Relaxed structures from a DFT study of the Si vacancy at the C core of the basal 90° Shockley partial in SiC (P63mc)

They can include metastable forms and reference structures, such as a clean host or a free molecule. Learned potentials proposed many of the starting structures, and made any amorphous part.

The defect in the dipole's cell (C448Si447), relaxed in r2SCAN:
895
Lattice="19.5527 -20.1928 -1.5565 17.7566 20.1928 1.5522 0 0 12.3107" pbc="T T T"
C 17.587 -17.964 -0.029
Si 19.38 -17.344 -0.031
C 19.461 -15.45 -0.026
Si 15.942 -14.793 -0.018
Si 21.251 -14.829 -0.031
C 15.97 -12.901 -0.015
C 21.286 -12.926 -0.026
Si 14.205 -12.269 -0.011
Si 19.514 -12.289 -0.02
Si 24.86 -12.325 -0.034
C 14.201 -10.394 -0.008
C 19.519 -10.395 -0.016
C 24.868 -10.41 -0.023
Si 12.424 -9.782 -0.002
Si 17.739 -9.761 -0.012
Si 23.085 -9.762 -0.019
Si 28.432 -9.769 -0.022
C 12.402 -7.905 0.001
C 17.713 -7.867 -0.008
C 23.073 -7.849 -0.014
C 28.44 -7.837 -0.015
Si 8.883 -7.363 0.002
Si 14.158 -7.265 -0.004
Si 19.483 -7.239 -0.011
Si 24.855 -7.203 -0.014
Si 30.233 -7.209 -0.022
C 8.887 -5.522 0.009
C 14.108 -5.381 -0.003
C 19.424 -5.348 -0.01
C 24.824 -5.29 -0.008
C 30.259 -5.29 -0.026
Si 5.407 -4.829 -0.001
Si 10.61 -4.826 0.005
Si 15.854 -4.734 -0.005
Si 21.191 -4.706 -0.012
Si 32.081 -4.69 -0.017
Si 26.614 -4.621 0.026
C 5.494 -2.941 0
C 10.581 -2.947 0.015
C 15.739 -2.842 -0.006
C 21.071 -2.811 -0.016
C 32.165 -2.784 -0.024
Si 3.808 -2.246 -0.003
Si 13.946 -2.228 -0.001
Si 19.247 -2.195 -0.011
Si 24.634 -2.118 0.007
Si 30.375 -2.108 -0.035
C 4.164 -0.363 -0.003
C 13.692 -0.345 -0.02
C 19.034 -0.31 -0.01
C 36.031 -0.303 -0.025
Si 6.12 0.19 0.013
C 26.559 -2.686 0.086
Si 8.857 -2.301 0.086
Si 27.167 0.536 0.367
Si 9.269 -0.033 1.255
Si 25.074 0.532 1.399
C 8.96 1.983 1.422
C 20.243 -17.983 1.507
C 22.13 -15.474 1.505
C 16.811 -15.431 1.518
Si 23.931 -14.863 1.495
Si 18.59 -14.809 1.515
C 23.959 -12.95 1.505
C 13.326 -12.879 1.528
C 18.625 -12.912 1.519
Si 16.857 -12.278 1.522
Si 22.183 -12.302 1.513
C 11.548 -10.408 1.536
C 16.856 -10.393 1.526
C 22.191 -10.4 1.52
C 27.539 -10.421 1.515
Si 9.772 -9.809 1.541
Si 15.079 -9.767 1.53
Si 20.407 -9.763 1.523
Si 25.76 -9.764 1.517
C 9.761 -7.948 1.545
C 15.052 -7.881 1.532
C 20.385 -7.862 1.527
C 25.759 -7.839 1.524
Si 11.516 -7.305 1.541
Si 16.814 -7.249 1.531
Si 22.162 -7.228 1.525
Si 27.546 -7.193 1.529
C 6.237 -5.483 1.542
C 11.487 -5.432 1.544
C 16.756 -5.362 1.532
C 22.11 -5.332 1.527
C 27.554 -5.272 1.541
Si 8.009 -4.925 1.531
Si 13.225 -4.77 1.541
Si 18.512 -4.722 1.53
Si 23.885 -4.678 1.529
Si 29.383 -4.658 1.527
C 8.021 -3.111 1.525
C 2.893 -2.873 1.53
C 13.144 -2.883 1.545
C 18.389 -2.828 1.528
C 23.765 -2.783 1.531
C 29.454 -2.76 1.527
Si 11.377 -2.291 1.546
Si 16.581 -2.21 1.534
Si 21.925 -2.176 1.528
Si 33.122 -2.173 1.518
C 11.1 -0.42 1.533
C 1.378 -0.32 1.511
C 16.346 -0.326 1.539
C 21.678 -0.293 1.525
C 33.369 -0.28 1.489
Si 3.204 0.29 1.505
Si 19.876 0.328 1.533
Si 35.173 0.337 1.505
Si 29.928 0.395 1.518
C 3.38 2.181 1.51
C 14.38 2.184 1.542
C 19.719 2.221 1.536
C 24.91 2.385 1.549
Si 10.738 2.716 1.509
Si 5.215 2.764 1.496
Si 16.15 2.823 1.539
Si 21.465 2.864 1.536
Si 31.861 2.895 1.537
C 10.681 4.633 1.523
C 5.267 4.67 1.505
C 16.068 4.714 1.537
C 21.394 4.748 1.543
C 31.923 4.782 1.539
Si 7.076 5.27 1.487
Si 12.466 5.306 1.53
Si 17.838 5.356 1.539
Si 28.426 5.459 1.548
C 7.086 7.203 1.513
C 12.442 7.22 1.533
C 17.798 7.251 1.541
C 28.426 7.324 1.547
Si 10.655 7.847 1.53
Si 16.014 7.872 1.54
Si 21.34 7.885 1.546
C 10.658 9.767 1.535
C 16.007 9.766 1.541
C 21.326 9.761 1.546
Si 14.229 10.403 1.54
Si 19.556 10.395 1.544
C 14.251 12.309 1.542
C 19.569 12.285 1.545
Si 16.041 12.93 1.543
Si 21.343 12.894 1.548
C 16.098 14.825 1.543
C 21.386 14.775 1.549
Si 17.896 15.45 1.544
C 18.015 17.346 1.541
Si 16.266 17.995 1.539
Si 6.352 -2.39 1.567
Si 27.659 -2.094 1.602
Si 14.513 0.292 1.552
C 30.085 2.289 1.554
Si 26.662 2.99 1.6
C 26.665 4.846 1.574
Si 23.146 5.402 1.551
C 23.118 7.281 1.551
Si 26.65 7.916 1.555
C 26.643 9.777 1.552
Si 24.865 10.38 1.551
C 24.862 12.247 1.551
C 28.156 -0.24 1.732
C 6.755 -0.556 1.756
C 8.217 -0.591 2.607
Si 21.252 -14.83 3.049
Si 24.859 -12.324 3.047
Si 8.767 -2.397 3.023
Si 24.675 -2.122 3.039
C 24.402 -0.239 2.996
C 30.824 -0.248 3.008
Si 22.545 0.358 3.043
Si 32.571 0.361 3.042
C 6.065 2.116 3.038
Si 7.935 2.68 2.965
C 7.961 4.613 3.013
C 17.585 -17.965 3.053
Si 19.38 -17.345 3.051
C 19.462 -15.451 3.053
Si 15.953 -14.78 3.06
C 15.977 -12.894 3.063
C 21.287 -12.926 3.053
Si 14.208 -12.271 3.068
Si 19.514 -12.289 3.058
C 14.203 -10.396 3.071
C 19.518 -10.396 3.063
C 24.867 -10.409 3.056
Si 12.426 -9.785 3.073
Si 17.738 -9.763 3.066
Si 23.084 -9.762 3.059
Si 28.431 -9.77 3.058
C 12.406 -7.912 3.074
C 17.711 -7.869 3.07
C 23.072 -7.85 3.063
C 28.439 -7.838 3.068
Si 8.878 -7.351 3.083
Si 14.162 -7.273 3.073
Si 19.481 -7.24 3.067
Si 24.855 -7.205 3.063
Si 30.233 -7.209 3.07
C 8.871 -5.499 3.084
C 14.116 -5.396 3.075
C 19.422 -5.35 3.069
C 24.826 -5.293 3.064
C 30.261 -5.291 3.078
Si 5.397 -4.831 3.087
Si 10.602 -4.827 3.079
Si 15.857 -4.739 3.074
Si 21.188 -4.709 3.066
Si 32.088 -4.697 3.068
Si 26.617 -4.624 3.07
C 5.47 -2.954 3.1
C 10.55 -2.933 3.081
C 15.746 -2.845 3.076
C 21.063 -2.816 3.066
C 32.186 -2.802 3.071
C 26.567 -2.69 3.073
Si 3.771 -2.253 3.078
Si 13.953 -2.24 3.087
Si 19.242 -2.198 3.069
Si 30.414 -2.112 3.063
C 3.96 -0.357 3.071
C 13.652 -0.361 3.118
C 19.019 -0.314 3.064
C 36.012 -0.302 3.053
Si 5.744 0.23 3.102
Si 11.768 0.222 3.148
Si 0.518 0.318 3.058
Si 17.211 0.312 3.073
C 11.649 2.115 3.078
C 17.063 2.205 3.074
C 22.351 2.245 3.076
C 32.716 2.256 3.068
C 27.528 2.377 3.146
Si 2.5 2.822 3.057
Si 13.442 2.781 3.079
Si 18.819 2.842 3.073
Si 24.069 2.928 3.098
Si 34.493 2.871 3.064
Si 29.279 3 3.089
C 13.373 4.678 3.072
C 18.738 4.729 3.077
C 24.03 4.799 3.1
C 29.301 4.853 3.082
Si 9.759 5.264 3.053
Si 15.154 5.335 3.075
Si 20.499 5.372 3.081
Si 25.782 5.444 3.108
Si 31.072 5.439 3.079
C 9.76 7.196 3.066
C 15.121 7.238 3.077
C 20.462 7.26 3.084
C 25.77 7.311 3.097
Si 7.981 7.847 3.059
Si 13.332 7.857 3.075
Si 18.682 7.877 3.081
Si 23.993 7.901 3.091
Si 29.311 7.921 3.086
C 13.331 9.765 3.077
C 18.671 9.764 3.082
C 23.981 9.767 3.089
Si 11.552 10.416 3.075
Si 16.898 10.4 3.08
Si 22.207 10.383 3.086
C 11.567 12.341 3.079
C 16.917 12.297 3.082
C 22.207 12.26 3.087
Si 18.698 12.917 3.084
Si 23.979 12.851 3.091
Si 13.366 12.951 3.079
C 18.753 14.807 3.084
C 13.412 14.851 3.079
Si 20.538 15.424 3.086
Si 15.224 15.468 3.081
C 15.334 17.366 3.077
Si 18.92 17.978 3.078
Si 27.876 0.563 3.439
Si 8.265 0.2 4.316
Si 29.974 0.54 4.467
C 8.774 2.065 4.511
C 20.243 -17.981 4.593
C 22.13 -15.47 4.59
C 16.809 -15.433 4.597
Si 23.931 -14.859 4.584
Si 18.59 -14.811 4.595
C 13.322 -12.885 4.607
C 18.625 -12.913 4.598
C 23.96 -12.948 4.588
Si 16.857 -12.278 4.602
Si 22.183 -12.301 4.593
C 11.547 -10.403 4.613
C 16.856 -10.393 4.606
C 22.191 -10.399 4.598
C 27.537 -10.423 4.595
Si 9.769 -9.805 4.62
Si 15.08 -9.767 4.61
Si 20.407 -9.762 4.601
Si 25.76 -9.764 4.596
C 9.758 -7.94 4.623
C 15.052 -7.882 4.614
C 20.387 -7.86 4.605
C 25.758 -7.837 4.602
Si 11.519 -7.315 4.612
Si 16.814 -7.25 4.61
Si 22.165 -7.226 4.603
Si 27.541 -7.184 4.607
C 6.245 -5.47 4.622
C 11.493 -5.451 4.609
C 16.756 -5.364 4.613
C 22.117 -5.327 4.604
C 27.531 -5.248 4.62
Si 8.004 -4.878 4.615
Si 13.231 -4.788 4.617
Si 18.511 -4.723 4.609
Si 23.896 -4.672 4.602
Si 29.337 -4.607 4.603
C 8.025 -3.025 4.604
C 2.887 -2.869 4.622
C 13.156 -2.907 4.618
C 18.389 -2.83 4.61
C 23.8 -2.768 4.594
C 29.337 -2.631 4.599
Si 11.386 -2.358 4.641
Si 6.348 -2.297 4.627
Si 16.585 -2.212 4.616
Si 21.937 -2.174 4.597
Si 33.132 -2.174 4.601
C 6.518 -0.403 4.65
C 1.348 -0.319 4.612
C 16.366 -0.327 4.617
C 21.681 -0.294 4.572
C 33.37 -0.281 4.597
Si 3.154 0.296 4.622
Si 14.544 0.289 4.63
Si 19.877 0.327 4.592
Si 35.172 0.337 4.602
Si 25.114 0.385 4.595
C 3.364 2.186 4.603
C 14.384 2.181 4.611
C 19.717 2.22 4.609
C 24.957 2.284 4.629
C 30.144 2.391 4.617
Si 10.665 2.676 4.589
Si 5.192 2.786 4.591
Si 16.152 2.824 4.611
Si 21.46 2.864 4.612
Si 31.896 2.938 4.611
C 10.651 4.611 4.6
C 5.258 4.684 4.592
C 16.068 4.713 4.612
C 21.392 4.749 4.619
C 26.663 4.833 4.65
C 31.943 4.811 4.615
Si 7.067 5.276 4.576
Si 12.448 5.292 4.607
Si 17.838 5.356 4.615
Si 23.14 5.415 4.627
Si 28.426 5.449 4.631
C 7.085 7.206 4.596
C 12.434 7.212 4.611
C 17.798 7.251 4.619
C 23.114 7.289 4.629
C 28.426 7.318 4.627
Si 10.652 7.848 4.606
Si 16.013 7.87 4.616
Si 21.338 7.888 4.624
Si 26.651 7.914 4.634
C 10.656 9.767 4.612
C 16.006 9.765 4.618
C 21.325 9.763 4.625
C 26.642 9.775 4.633
Si 14.229 10.403 4.616
Si 19.555 10.395 4.622
Si 24.865 10.38 4.63
C 24.861 12.247 4.631
C 14.25 12.311 4.618
C 19.566 12.284 4.623
Si 16.04 12.931 4.62
Si 21.34 12.892 4.626
C 16.096 14.825 4.621
C 21.379 14.772 4.629
Si 17.893 15.451 4.623
C 18.009 17.349 4.62
Si 16.258 17.995 4.618
Si 27.376 -2.066 4.668
Si 26.668 2.972 4.673
C 10.96 -0.529 4.806
C 26.891 -0.233 4.793
C 9.424 -0.568 5.487
Si 8.96 -2.373 6.047
C 17.587 -17.964 6.131
Si 19.381 -17.343 6.133
C 19.462 -15.45 6.133
Si 15.942 -14.793 6.137
Si 21.252 -14.828 6.131
C 15.97 -12.901 6.14
C 21.287 -12.925 6.133
Si 14.205 -12.269 6.144
Si 19.514 -12.289 6.136
Si 24.861 -12.327 6.13
C 14.201 -10.394 6.149
C 19.519 -10.395 6.14
C 24.868 -10.411 6.135
Si 17.739 -9.762 6.144
Si 23.085 -9.763 6.137
Si 28.431 -9.769 6.134
C 17.712 -7.868 6.148
C 23.073 -7.85 6.141
C 28.44 -7.837 6.141
Si 19.482 -7.239 6.145
Si 24.855 -7.203 6.142
Si 30.233 -7.208 6.133
C 19.424 -5.349 6.147
C 24.824 -5.29 6.147
C 30.259 -5.29 6.129
Si 21.191 -4.707 6.143
Si 32.081 -4.69 6.138
C 21.072 -2.811 6.14
C 32.166 -2.783 6.132
Si 19.249 -2.196 6.145
Si 30.376 -2.108 6.12
C 19.042 -0.311 6.142
C 24.226 -0.263 6.098
C 36.02 -0.303 6.14
C 30.647 -0.216 6.073
Si 22.48 0.349 6.123
Si 32.504 0.372 6.116
C 11.668 2.117 6.13
C 6.07 2.152 6.139
C 17.067 2.207 6.148
C 22.343 2.245 6.147
C 32.705 2.258 6.148
Si 7.92 2.711 6.087
Si 2.499 2.828 6.149
Si 13.452 2.792 6.139
Si 18.823 2.842 6.15
Si 34.489 2.868 6.147
C 7.961 4.627 6.123
C 13.377 4.686 6.145
Si 9.759 5.275 6.134
Si 15.157 5.338 6.149
C 9.761 7.202 6.144
Si 7.98 7.846 6.143
Si 13.333 7.858 6.149
Si 12.425 -9.782 6.153
C 12.402 -7.907 6.158
Si 8.873 -7.336 6.16
Si 14.16 -7.272 6.156
C 8.874 -5.475 6.16
C 14.111 -5.394 6.161
Si 10.632 -4.876 6.166
Si 5.412 -4.801 6.158
Si 15.856 -4.74 6.155
Si 26.614 -4.621 6.181
C 10.635 -3.048 6.169
C 5.499 -2.917 6.164
C 15.743 -2.848 6.158
C 26.559 -2.686 6.241
Si 3.789 -2.236 6.162
Si 13.95 -2.244 6.167
Si 24.634 -2.118 6.162
C 13.714 -0.358 6.18
C 4 -0.342 6.172
Si 11.883 0.223 6.217
Si 0.511 0.321 6.154
Si 5.834 0.265 6.185
Si 17.228 0.314 6.15
C 27.515 2.353 6.224
Si 24.064 2.932 6.152
Si 29.269 2.947 6.172
C 18.741 4.729 6.154
C 24.027 4.801 6.159
C 29.294 4.821 6.167
Si 20.5 5.372 6.158
Si 25.782 5.442 6.182
Si 31.065 5.428 6.156
C 15.122 7.24 6.153
C 20.463 7.261 6.163
C 25.769 7.309 6.174
Si 18.683 7.879 6.158
Si 23.993 7.902 6.169
Si 29.31 7.925 6.164
C 13.333 9.764 6.152
C 18.671 9.765 6.16
C 23.981 9.768 6.169
Si 11.554 10.411 6.152
Si 16.898 10.4 6.157
Si 22.208 10.388 6.164
C 11.573 12.329 6.157
C 16.917 12.298 6.159
C 22.212 12.266 6.165
Si 13.368 12.948 6.159
Si 18.698 12.919 6.162
Si 23.984 12.861 6.169
C 13.418 14.848 6.162
C 18.752 14.809 6.164
Si 20.537 15.428 6.169
Si 15.226 15.467 6.161
C 15.34 17.366 6.161
Si 18.911 17.979 6.166
Si 27.167 0.536 6.522
Si 9.101 0.164 7.279
C 6.809 -0.414 7.617
C 33.367 -0.28 7.649
Si 25.073 0.532 7.555
C 8.934 2.041 7.586
C 20.246 -17.98 7.674
C 22.13 -15.471 7.671
C 16.809 -15.43 7.674
Si 23.933 -14.865 7.668
Si 18.588 -14.807 7.671
C 23.959 -12.952 7.67
C 13.325 -12.877 7.684
C 18.623 -12.911 7.674
Si 16.856 -12.277 7.678
Si 22.183 -12.302 7.672
C 11.546 -10.403 7.693
C 16.856 -10.392 7.682
C 22.191 -10.4 7.676
C 27.54 -10.42 7.673
Si 9.768 -9.801 7.696
Si 15.079 -9.767 7.689
Si 20.407 -9.763 7.679
Si 25.761 -9.764 7.674
C 9.757 -7.934 7.697
C 15.051 -7.881 7.694
C 20.386 -7.862 7.683
C 25.76 -7.839 7.679
Si 11.519 -7.312 7.705
Si 16.814 -7.249 7.689
Si 22.163 -7.229 7.681
Si 27.546 -7.193 7.684
C 6.277 -5.431 7.691
C 11.49 -5.45 7.717
C 16.756 -5.363 7.692
C 22.111 -5.333 7.683
C 27.554 -5.271 7.697
Si 8.046 -4.811 7.701
Si 13.219 -4.77 7.701
Si 18.512 -4.722 7.687
Si 23.885 -4.679 7.684
Si 29.383 -4.658 7.682
C 2.898 -2.868 7.697
C 8.133 -2.898 7.696
C 13.123 -2.88 7.707
C 18.393 -2.829 7.686
C 23.766 -2.784 7.686
C 29.454 -2.76 7.682
Si 6.424 -2.266 7.666
Si 11.338 -2.302 7.714
Si 16.587 -2.21 7.693
Si 21.927 -2.176 7.683
Si 33.12 -2.173 7.676
C 10.98 -0.43 7.741
C 1.363 -0.317 7.697
C 16.379 -0.325 7.693
C 21.681 -0.293 7.68
Si 3.179 0.299 7.704
Si 14.565 0.297 7.702
Si 19.881 0.329 7.687
Si 35.171 0.337 7.67
Si 29.928 0.395 7.673
C 3.376 2.19 7.692
C 14.392 2.189 7.679
C 19.721 2.221 7.689
C 30.085 2.289 7.709
C 24.91 2.385 7.704
Si 10.742 2.742 7.656
Si 5.209 2.788 7.686
Si 16.158 2.829 7.684
Si 21.466 2.864 7.69
Si 31.862 2.896 7.692
C 10.68 4.648 7.67
C 5.264 4.685 7.684
C 16.071 4.718 7.688
C 21.395 4.748 7.698
C 26.665 4.847 7.73
C 31.923 4.783 7.694
Si 7.077 5.266 7.678
Si 12.468 5.313 7.683
Si 17.84 5.358 7.692
Si 23.146 5.403 7.707
Si 28.426 5.46 7.703
C 7.089 7.2 7.685
C 12.443 7.225 7.688
C 17.799 7.253 7.696
C 23.118 7.282 7.707
C 28.426 7.326 7.702
Si 10.655 7.85 7.685
Si 16.015 7.874 7.692
Si 21.341 7.888 7.702
Si 26.65 7.917 7.711
C 10.657 9.768 7.69
C 16.007 9.767 7.695
C 21.328 9.766 7.704
C 26.641 9.778 7.71
Si 14.229 10.404 7.693
Si 19.558 10.398 7.699
Si 24.866 10.386 7.707
C 14.251 12.31 7.697
C 19.572 12.289 7.701
C 24.863 12.254 7.708
Si 16.04 12.931 7.698
Si 21.348 12.902 7.703
C 16.096 14.825 7.701
C 21.393 14.784 7.707
Si 17.893 15.451 7.704
C 18.009 17.348 7.707
Si 16.261 17.995 7.701
Si 27.659 -2.094 7.757
Si 26.662 2.991 7.755
C 28.156 -0.24 7.887
C 17.582 -17.962 9.209
Si 19.376 -17.341 9.208
C 19.457 -15.448 9.209
Si 15.951 -14.778 9.215
Si 21.248 -14.827 9.206
C 15.976 -12.893 9.218
C 21.284 -12.924 9.209
Si 14.207 -12.271 9.224
Si 19.512 -12.288 9.214
Si 24.864 -12.328 9.205
C 14.202 -10.396 9.228
C 19.518 -10.395 9.218
C 24.87 -10.411 9.212
Si 12.427 -9.783 9.233
Si 17.738 -9.762 9.222
Si 23.086 -9.763 9.215
Si 28.433 -9.767 9.214
C 12.407 -7.911 9.239
C 17.712 -7.869 9.226
C 23.074 -7.85 9.219
C 28.44 -7.836 9.224
Si 8.876 -7.33 9.233
Si 14.159 -7.265 9.234
Si 19.482 -7.24 9.223
Si 24.856 -7.204 9.218
Si 30.233 -7.208 9.225
C 8.872 -5.466 9.243
C 14.109 -5.381 9.239
C 19.423 -5.35 9.225
C 24.827 -5.293 9.22
C 30.261 -5.291 9.234
Si 5.423 -4.806 9.226
Si 15.854 -4.734 9.232
Si 21.189 -4.709 9.222
Si 32.087 -4.697 9.224
Si 26.618 -4.624 9.226
C 5.532 -2.925 9.212
C 15.738 -2.841 9.232
C 21.066 -2.816 9.221
C 32.184 -2.802 9.227
C 26.567 -2.69 9.229
Si 3.821 -2.242 9.222
Si 13.943 -2.224 9.237
Si 19.246 -2.197 9.225
Si 24.675 -2.122 9.195
Si 30.413 -2.112 9.219
C 4.092 -0.352 9.212
C 13.693 -0.342 9.234
C 19.029 -0.313 9.221
C 36.015 -0.301 9.221
C 24.402 -0.239 9.152
C 30.822 -0.248 9.164
Si 5.966 0.228 9.167
Si 0.524 0.321 9.234
Si 11.851 0.282 9.222
Si 17.228 0.316 9.228
Si 22.545 0.358 9.199
Si 32.568 0.362 9.199
C 6.136 2.114 9.206
C 11.704 2.167 9.193
C 17.066 2.209 9.225
C 22.351 2.246 9.232
C 32.714 2.257 9.224
Si 8.019 2.604 9.18
Si 2.506 2.825 9.23
Si 13.478 2.809 9.214
Si 18.822 2.845 9.227
Si 34.49 2.872 9.221
Si 29.278 3 9.244
C 7.997 4.569 9.208
C 13.392 4.7 9.221
C 18.741 4.732 9.231
C 29.301 4.853 9.237
Si 9.775 5.269 9.214
Si 15.167 5.347 9.227
Si 20.5 5.374 9.236
Si 31.071 5.44 9.234
C 9.764 7.199 9.223
C 15.127 7.247 9.231
C 20.463 7.262 9.239
Si 7.984 7.849 9.222
Si 13.337 7.865 9.228
Si 18.684 7.88 9.235
Si 23.993 7.904 9.246
Si 29.309 7.925 9.242
C 13.333 9.769 9.231
C 18.672 9.767 9.237
C 23.983 9.771 9.245
Si 11.553 10.417 9.23
Si 16.899 10.402 9.235
Si 22.213 10.395 9.241
C 11.567 12.342 9.235
C 16.919 12.3 9.237
C 22.223 12.28 9.242
Si 18.701 12.92 9.239
Si 23.999 12.884 9.244
Si 13.366 12.951 9.234
C 18.757 14.81 9.241
C 13.412 14.852 9.235
Si 20.543 15.431 9.245
Si 15.223 15.468 9.238
C 15.332 17.367 9.238
Si 18.921 17.981 9.246
Si 10.607 -4.816 9.252
C 10.56 -2.934 9.267
C 27.528 2.377 9.301
Si 24.069 2.928 9.254
C 24.03 4.8 9.256
Si 25.782 5.444 9.264
C 25.769 7.311 9.253
Si 8.83 -2.304 9.38
Si 27.875 0.564 9.594
C 8.409 -0.545 10.162
C 6.894 -0.495 10.637
C 9.397 0.334 10.553
Si 29.972 0.54 10.622
C 20.247 -17.98 10.739
C 22.13 -15.473 10.738
Si 23.933 -14.867 10.731
C 23.958 -12.953 10.739
Si 22.183 -12.302 10.747
C 27.54 -10.421 10.748
C 23.8 -2.768 10.749
C 10.91 -0.274 10.739
C 21.681 -0.293 10.73
C 9.055 1.9 10.712
Si 10.788 2.741 10.746
Si 7.089 5.254 10.74
C 16.807 -15.432 10.752
Si 18.587 -14.809 10.75
C 13.322 -12.885 10.762
C 18.623 -12.912 10.753
Si 16.856 -12.277 10.758
C 11.547 -10.405 10.77
C 16.855 -10.392 10.762
C 22.191 -10.4 10.753
Si 9.771 -9.804 10.769
Si 15.079 -9.765 10.765
Si 20.408 -9.762 10.757
Si 25.762 -9.763 10.751
C 9.76 -7.94 10.767
C 15.052 -7.879 10.769
C 20.388 -7.86 10.76
C 25.759 -7.836 10.757
Si 11.516 -7.304 10.773
Si 16.814 -7.248 10.766
Si 22.166 -7.226 10.758
Si 27.542 -7.183 10.763
C 6.25 -5.469 10.772
C 11.486 -5.433 10.779
C 16.756 -5.361 10.768
C 22.117 -5.327 10.76
C 27.531 -5.247 10.776
Si 8.02 -4.893 10.807
Si 13.21 -4.752 10.774
Si 18.511 -4.722 10.764
Si 23.897 -4.671 10.758
Si 29.337 -4.606 10.759
C 2.913 -2.866 10.763
C 13.108 -2.847 10.776
C 18.39 -2.828 10.764
C 29.336 -2.631 10.755
Si 6.389 -2.355 10.77
Si 11.315 -2.233 10.786
Si 16.585 -2.208 10.768
Si 21.937 -2.174 10.753
Si 33.131 -2.173 10.757
Si 27.376 -2.066 10.824
C 1.411 -0.319 10.766
C 16.373 -0.322 10.766
C 33.367 -0.281 10.753
Si 3.262 0.288 10.768
Si 14.558 0.302 10.765
Si 19.878 0.328 10.75
Si 35.169 0.338 10.76
Si 25.114 0.385 10.751
C 3.403 2.179 10.761
C 14.395 2.195 10.761
C 19.715 2.221 10.765
C 24.956 2.284 10.785
C 30.143 2.391 10.772
Si 5.245 2.751 10.753
Si 16.16 2.831 10.765
Si 21.459 2.864 10.768
Si 31.894 2.939 10.766
Si 26.668 2.972 10.829
C 10.692 4.643 10.752
C 5.278 4.662 10.755
C 16.074 4.72 10.767
C 21.392 4.75 10.774
C 26.663 4.833 10.805
C 31.942 4.812 10.77
Si 12.477 5.315 10.761
Si 17.842 5.359 10.771
Si 23.14 5.415 10.783
Si 28.426 5.449 10.786
C 7.091 7.195 10.754
C 12.445 7.226 10.766
C 17.801 7.254 10.773
C 23.114 7.29 10.783
C 28.425 7.319 10.783
Si 10.658 7.85 10.763
Si 16.017 7.876 10.771
Si 21.339 7.891 10.778
Si 26.65 7.916 10.789
C 10.658 9.768 10.768
C 16.008 9.769 10.773
C 21.327 9.768 10.778
C 26.641 9.777 10.785
Si 14.23 10.406 10.771
Si 19.558 10.399 10.776
Si 24.867 10.387 10.783
C 14.251 12.312 10.773
C 19.574 12.289 10.777
C 24.864 12.258 10.783
Si 16.041 12.932 10.775
Si 21.35 12.902 10.781
C 16.097 14.826 10.776
C 21.399 14.784 10.781
Si 17.895 15.452 10.779
C 18.011 17.35 10.781
Si 16.26 17.996 10.778
C 8.053 -3.063 10.857
C 26.89 -0.233 10.949
C 30.645 -0.216 12.228
Si 8.034 2.625 12.24
C 24.226 -0.262 12.254
Si 0.529 0.32 12.29
Si 11.874 0.286 12.294
Si 17.216 0.315 12.309
Si 22.48 0.349 12.28
Si 32.501 0.372 12.271
C 6.169 2.091 12.285
C 11.717 2.164 12.298
C 17.061 2.208 12.309
C 22.342 2.245 12.303
C 32.702 2.258 12.303
Si 2.505 2.824 12.29
Si 13.482 2.809 12.306
Si 18.82 2.841 12.308
Si 24.063 2.932 12.307
Si 29.269 2.947 12.327
Si 34.486 2.869 12.301
C 7.998 4.582 12.26
C 13.393 4.699 12.303
C 18.74 4.73 12.311
C 24.027 4.801 12.314
C 29.294 4.821 12.323
Si 9.777 5.269 12.29
Si 15.167 5.346 12.307
Si 20.5 5.372 12.314
Si 25.782 5.442 12.337
Si 31.064 5.428 12.312
C 9.765 7.199 12.299
C 15.128 7.245 12.309
C 20.463 7.261 12.316
C 25.769 7.31 12.329
Si 7.984 7.848 12.293
Si 13.338 7.862 12.307
Si 18.683 7.879 12.314
Si 23.993 7.902 12.323
Si 29.31 7.924 12.32
C 13.334 9.766 12.31
C 18.672 9.766 12.314
C 23.982 9.769 12.321
Si 11.555 10.412 12.308
Si 16.899 10.401 12.313
Si 22.209 10.388 12.319
C 11.573 12.33 12.313
C 16.919 12.299 12.314
C 22.213 12.266 12.32
Si 13.368 12.948 12.314
Si 18.701 12.92 12.316
Si 23.985 12.861 12.323
C 13.418 14.848 12.317
C 18.759 14.81 12.316
Si 20.547 15.43 12.318
Si 15.226 15.467 12.316
C 15.339 17.365 12.316
Si 18.934 17.98 12.315
C 27.515 2.353 12.38
